Relaxed crystal structures

WCoB3 (Cmcm), relaxed in r2SCAN:
{"group": "Cmcm", "cell": {"a": 3.104, "b": 17.661, "c": 3.037}, "sites": [["W", "4c", 0, 0.0748, 0.25], ["Co", "4c", 0, 0.7953, 0.25], ["B", "4c", 0, 0.3708, 0.25], ["B", "4c", 0, 0.4741, 0.25], ["B", "4c", 0, 0.6823, 0.25]]}

TaCoB3 (Cmcm), relaxed in r2SCAN:
{"group": "Cmcm", "cell": {"a": 3.178, "b": 17.728, "c": 3.052}, "sites": [["Ta", "4c", 0, 0.077, 0.25], ["Co", "4c", 0, 0.7947, 0.25], ["B", "4c", 0, 0.3701, 0.25], ["B", "4c", 0, 0.4743, 0.25], ["B", "4c", 0, 0.6824, 0.25]]}

TaIrB3 (Cmcm), relaxed in r2SCAN:
{"group": "Cmcm", "cell": {"a": 3.303, "b": 18.235, "c": 3.165}, "sites": [["Ta", "4c", 0, 0.0731, 0.25], ["Ir", "4c", 0, 0.7971, 0.25], ["B", "4c", 0, 0.3765, 0.25], ["B", "4c", 0, 0.4752, 0.25], ["B", "4c", 0, 0.6774, 0.25]]}

TiReB3 (Cmcm), relaxed in PBEsol:
{"group": "Cmcm", "cell": {"a": 3.111, "b": 19.097, "c": 3.009}, "sites": [["Ti", "4c", 0, 0.0694, 0.25], ["Re", "4c", 0, 0.8009, 0.25], ["B", "4c", 0, 0.3856, 0.25], ["B", "4c", 0, 0.4774, 0.25], ["B", "4c", 0, 0.6644, 0.25]]}

VCoB3 (Cmcm), relaxed in PBEsol:
{"group": "Cmcm", "cell": {"a": 2.969, "b": 17.361, "c": 2.96}, "sites": [["V", "4c", 0, 0.0745, 0.25], ["Co", "4c", 0, 0.7961, 0.25], ["B", "4c", 0, 0.3753, 0.25], ["B", "4c", 0, 0.475, 0.25], ["B", "4c", 0, 0.6797, 0.25]]}

VNiB3 (Cmcm), relaxed in PBEsol:
{"group": "Cmcm", "cell": {"a": 2.981, "b": 17.551, "c": 2.963}, "sites": [["V", "4c", 0, 0.0723, 0.25], ["Ni", "4c", 0, 0.794, 0.25], ["B", "4c", 0, 0.3771, 0.25], ["B", "4c", 0, 0.4753, 0.25], ["B", "4c", 0, 0.6753, 0.25]]}

VNiB3 (Cmcm), relaxed in r2SCAN:
{"group": "Cmcm", "cell": {"a": 3.006, "b": 17.572, "c": 2.966}, "sites": [["V", "4c", 0, 0.0724, 0.25], ["Ni", "4c", 0, 0.7939, 0.25], ["B", "4c", 0, 0.3769, 0.25], ["B", "4c", 0, 0.4753, 0.25], ["B", "4c", 0, 0.6752, 0.25]]}

VPtB3 (Cmcm), relaxed in PBEsol:
{"group": "Cmcm", "cell": {"a": 3.162, "b": 18.416, "c": 3.046}, "sites": [["V", "4c", 0, 0.0665, 0.25], ["Pt", "4c", 0, 0.7972, 0.25], ["B", "4c", 0, 0.3842, 0.25], ["B", "4c", 0, 0.477, 0.25], ["B", "4c", 0, 0.6657, 0.25]]}

CrNiB3 (Cmcm), relaxed in r2SCAN:
{"group": "Cmcm", "cell": {"a": 3.032, "b": 17.439, "c": 2.959}, "sites": [["Cr", "4c", 0, 0.0719, 0.25], ["Ni", "4c", 0, 0.7932, 0.25], ["B", "4c", 0, 0.3778, 0.25], ["B", "4c", 0, 0.4751, 0.25], ["B", "4c", 0, 0.6744, 0.25]]}

VNiB3 (I41/amd), relaxed in r2SCAN:
{"group": "I4_1/amd", "origin": 2, "cell": {"a": 2.983, "c": 35.165}, "sites": [["V", "8e", 0, 0.25, 0.4637], ["Ni", "8e", 0, 0.25, 0.6031], ["B", "8e", 0, 0.25, 0.9385], ["B", "8e", 0, 0.25, 0.9876], ["B", "8e", 0, 0.25, 0.0876]]}

VNiB3 (Pmma), relaxed in r2SCAN:
{"group": "Pmma", "cell": {"a": 2.974, "b": 2.994, "c": 17.578}, "sites": [["V", "2f", 0.25, 0.5, 0.926], ["V", "2f", 0.25, 0.5, 0.2197], ["Ni", "2f", 0.25, 0.5, 0.6471], ["Ni", "2e", 0.25, 0, 0.4394], ["B", "2e", 0.25, 0, 0.0246], ["B", "2e", 0.25, 0, 0.1228], ["B", "2e", 0.25, 0, 0.8278], ["B", "2e", 0.25, 0, 0.7295], ["B", "2e", 0.25, 0, 0.3225], ["B", "2f", 0.25, 0.5, 0.5274]]}
